Relaxed structures: P63/mmc Hf2S(0001) on Fm-3m TaN(100)

12 cells of Hf2S(0001) on 12 of TaN(100), with [1-210] along [01-2]; the film is strained by +2.5% and −4.3% in the plane and +0.4% along its normal. The learned potential PET-MAD placed the film on the substrate, for up to three pairs of terminations. DFT then relaxed up to 6 Å on each side of the interface, with the rest of the substrate held and the rest of the film rigid, and the same atoms of each slab alone.

The interface (48 Hf, 72 N, 24 S and 72 Ta atoms), relaxed in r2SCAN+rVV10:
216
Lattice="3.1032 9.3095 0 -12.4126 0 0 0 0 38.4" pbc="T T F"
N -9.587 3.003 7.404
N -6.484 3.003 7.404
N -3.381 3.003 7.404
N -0.277 3.003 7.404
N -9.587 6.106 7.404
N -6.484 6.106 7.404
N -3.381 6.106 7.404
N -0.277 6.106 7.404
N -6.484 9.209 7.404
N -3.381 9.209 7.404
N -0.277 9.209 7.404
N 2.826 9.209 7.404
Ta -11.14 1.448 7.766
Ta -8.037 1.448 7.766
Ta -4.934 1.448 7.766
Ta -1.831 1.448 7.766
Ta -8.037 4.551 7.766
Ta -4.934 4.551 7.766
Ta -1.831 4.551 7.766
Ta 1.272 4.551 7.766
Ta -8.037 7.654 7.766
Ta -4.934 7.654 7.766
Ta -1.831 7.654 7.766
Ta 1.272 7.654 7.766
Ta -9.547 3.025 9.691
Ta -6.444 3.025 9.691
Ta -3.341 3.025 9.691
Ta -0.238 3.025 9.691
Ta -9.547 6.128 9.691
Ta -6.444 6.128 9.691
Ta -3.341 6.128 9.691
Ta -0.238 6.128 9.691
Ta -6.444 9.231 9.691
Ta -3.341 9.231 9.691
Ta -0.238 9.231 9.691
Ta 2.865 9.231 9.691
N -11.098 1.476 9.942
N -7.995 1.476 9.942
N -4.892 1.476 9.942
N -1.789 1.476 9.942
N -7.995 4.58 9.942
N -4.892 4.58 9.942
N -1.789 4.58 9.942
N 1.314 4.58 9.942
N -7.995 7.683 9.942
N -4.892 7.683 9.942
N -1.789 7.683 9.942
N 1.314 7.683 9.942
N -9.61 3.011 11.946
N -6.507 3.011 11.946
N -3.404 3.011 11.946
N -0.301 3.011 11.946
N -9.61 6.114 11.946
N -6.507 6.114 11.946
N -3.404 6.114 11.946
N -0.301 6.114 11.946
N -6.507 9.217 11.946
N -3.404 9.217 11.946
N -0.301 9.217 11.946
N 2.802 9.217 11.946
Ta -11.154 1.462 12.157
Ta -8.05 1.462 12.157
Ta -4.947 1.462 12.157
Ta -1.844 1.462 12.157
Ta -8.05 4.565 12.157
Ta -4.947 4.565 12.157
Ta -1.844 4.565 12.157
Ta 1.259 4.565 12.157
Ta -8.05 7.668 12.157
Ta -4.947 7.668 12.157
Ta -1.844 7.668 12.157
Ta 1.259 7.668 12.157
Ta -9.381 6.098 14.141
Ta -3.185 6.095 14.145
Ta -9.678 3.049 14.15
Ta -6.278 3.012 14.156
Ta -0.071 3.025 14.155
Ta -3.479 3.057 14.155
Ta -6.583 6.126 14.165
Ta -0.384 6.124 14.162
Ta -6.286 9.207 14.152
Ta -3.476 9.24 14.159
Ta -0.061 9.217 14.153
Ta 2.738 9.254 14.164
N -7.998 1.619 14.349
N -1.788 1.639 14.332
N -4.862 7.52 14.349
N 1.348 7.52 14.338
N -11.064 1.335 14.383
N -4.856 1.317 14.351
N -7.96 4.42 14.363
N -1.762 4.421 14.374
N -4.899 4.724 14.373
N 1.317 4.729 14.363
N -7.996 7.82 14.377
N -1.787 7.824 14.357
N -9.624 3.029 16.363
N -6.376 3.004 16.382
N -3.396 3.028 16.384
N -0.174 2.987 16.399
N -9.46 6.119 16.366
N -3.266 6.129 16.383
N -0.301 6.134 16.369
N -6.491 6.152 16.401
N -6.353 9.201 16.408
N -0.153 9.197 16.405
N 2.784 9.236 16.414
N -3.416 9.26 16.42
Ta -4.875 1.4 16.527
Ta -1.824 1.527 16.5
Ta -8.045 1.563 16.534
Ta -4.857 7.612 16.539
Ta 1.346 7.565 16.518
Ta -1.803 7.755 16.537
Ta -11.077 1.373 16.584
Ta -8.002 4.556 16.612
Ta -4.874 4.6 16.635
Ta -1.792 4.561 16.633
Ta 1.324 4.589 16.605
Ta -8.009 7.755 16.573
N -7.964 1.316 18.645
N -1.738 1.387 18.613
Ta -9.399 3.011 18.609
Ta -6.458 3.03 18.597
Ta -3.183 3.063 18.638
Ta -0.238 3.08 18.632
Ta -9.687 6.099 18.612
Ta -6.409 6.072 18.644
Ta -0.219 6.152 18.587
N 1.313 7.824 18.62
Ta -0.312 9.228 18.635
N -11.049 1.598 18.746
N -4.834 1.592 18.656
Ta -3.48 6.115 18.657
N -8.037 7.534 18.723
N -1.835 7.58 18.681
N -4.929 7.789 18.655
Ta -6.566 9.202 18.665
Ta -3.242 9.243 18.653
Ta 2.994 9.256 18.653
N -7.941 3.458 20.07
N -1.696 3.514 20.125
N 1.279 5.72 20.087
N -4.944 5.661 20.177
Hf -4.725 1.547 20.842
Hf 1.2 7.734 20.824
Hf -7.821 1.476 20.901
Hf -1.692 1.509 20.871
Hf -8.17 7.433 20.934
Hf -5.057 7.661 20.916
Hf -1.919 7.667 20.895
Hf -10.959 1.559 20.956
Hf -9.59 4.48 21.069
Hf -3.282 4.619 21.068
Hf -0.239 4.703 21.116
Hf -6.466 4.512 21.152
Hf -3.399 0.1 23.453
Hf -0.077 0.805 23.534
Hf -5.763 2.545 23.546
Hf -1.346 6.258 23.538
Hf -3.602 8.756 23.483
Hf -9.137 1.759 23.598
Hf -2.419 3.175 23.601
Hf 1.019 3.906 23.63
Hf -4.709 5.642 23.631
Hf 2.101 7.052 23.598
Hf -6.931 7.987 23.591
Hf -8.071 4.87 23.666
S 0.142 7.577 25.248
S -5.265 0.629 25.25
S -1.939 1.341 25.282
S -11.004 2.108 25.342
S -7.613 2.942 25.317
S -4.262 3.722 25.304
S -0.905 4.457 25.304
S -6.566 6.083 25.333
S -3.197 6.85 25.28
S -8.891 8.35 25.314
S -5.497 9.177 25.297
S -9.963 5.242 25.351
Hf -3.407 0.135 27.056
Hf -0.045 0.911 27.056
Hf -9.096 1.687 27.056
Hf -5.734 2.462 27.056
Hf -2.372 3.238 27.056
Hf 0.989 4.014 27.056
Hf -8.062 4.79 27.056
Hf -4.7 5.566 27.056
Hf -1.338 6.341 27.056
Hf 2.024 7.117 27.056
Hf -7.027 7.893 27.056
Hf -3.665 8.669 27.056
Hf -10.587 0.462 29.471
Hf -7.225 1.238 29.471
Hf -3.863 2.014 29.471
Hf -0.501 2.79 29.471
Hf -9.552 3.566 29.471
Hf -6.19 4.341 29.471
Hf -2.829 5.117 29.471
Hf 0.533 5.893 29.471
Hf -8.518 6.669 29.471
Hf -5.156 7.444 29.471
Hf -1.794 8.22 29.471
Hf 1.568 8.996 29.471
S -5.351 0.775 31.022
S -1.99 1.55 31.022
S -11.041 2.326 31.022
S -7.679 3.102 31.022
S -4.317 3.878 31.022
S -0.955 4.654 31.022
S -10.006 5.429 31.022
S -6.644 6.205 31.022
S -3.283 6.981 31.022
S 0.079 7.757 31.022
S -8.972 8.533 31.022
S -5.61 9.308 31.022

The strained slab of P63/mmc Hf2S(0001) alone (48 Hf and 24 S atoms), relaxed in r2SCAN+rVV10:
72
Lattice="3.1032 9.3095 0 -12.4126 0 0 0 0 23.04" pbc="T T F"
Hf -10.587 0.308 6.6
Hf -7.225 1.084 6.6
Hf -3.864 1.86 6.6
Hf -0.502 2.636 6.6
Hf -9.553 3.412 6.6
Hf -6.191 4.187 6.6
Hf -2.829 4.963 6.6
Hf 0.533 5.739 6.6
Hf -8.518 6.515 6.6
Hf -5.157 7.29 6.6
Hf -1.795 8.066 6.6
Hf 1.567 8.842 6.6
Hf -0.048 0.748 8.925
Hf -9.099 1.524 8.925
Hf -5.737 2.299 8.925
Hf -2.375 3.075 8.925
Hf 0.987 3.851 8.925
Hf -8.064 4.627 8.925
Hf -4.702 5.403 8.925
Hf -1.341 6.178 8.925
Hf 2.021 6.954 8.925
Hf -7.03 7.73 8.925
Hf -3.668 8.506 8.925
Hf -0.306 9.282 8.925
S -5.292 0.45 10.706
S -1.93 1.226 10.706
S -10.981 2.002 10.706
S -7.619 2.778 10.706
S -4.258 3.554 10.706
S -0.896 4.33 10.706
S -9.947 5.105 10.706
S -6.585 5.881 10.706
S -3.223 6.657 10.706
S 0.139 7.433 10.706
S -8.912 8.208 10.706
S -5.551 8.984 10.706
Hf -0.05 0.752 12.476
Hf -9.101 1.528 12.476
Hf -5.739 2.304 12.476
Hf -2.378 3.08 12.476
Hf 0.984 3.856 12.476
Hf -8.067 4.631 12.476
Hf -4.705 5.407 12.476
Hf -1.343 6.183 12.476
Hf 2.018 6.959 12.476
Hf -7.032 7.734 12.476
Hf -3.671 8.51 12.476
Hf -0.309 9.286 12.476
Hf -10.592 0.304 14.89
Hf -7.23 1.08 14.89
Hf -3.868 1.855 14.89
Hf -0.507 2.631 14.89
Hf -9.557 3.407 14.89
Hf -6.196 4.183 14.89
Hf -2.834 4.959 14.89
Hf 0.528 5.734 14.89
Hf -8.523 6.51 14.89
Hf -5.161 7.286 14.89
Hf -1.8 8.062 14.89
Hf 1.562 8.838 14.89
S -5.357 0.616 16.441
S -1.995 1.392 16.441
S -11.046 2.168 16.441
S -7.684 2.943 16.441
S -4.322 3.719 16.441
S -0.961 4.495 16.441
S -10.011 5.271 16.441
S -6.65 6.047 16.441
S -3.288 6.822 16.441
S 0.074 7.598 16.441
S -8.977 8.374 16.441
S -5.615 9.15 16.441
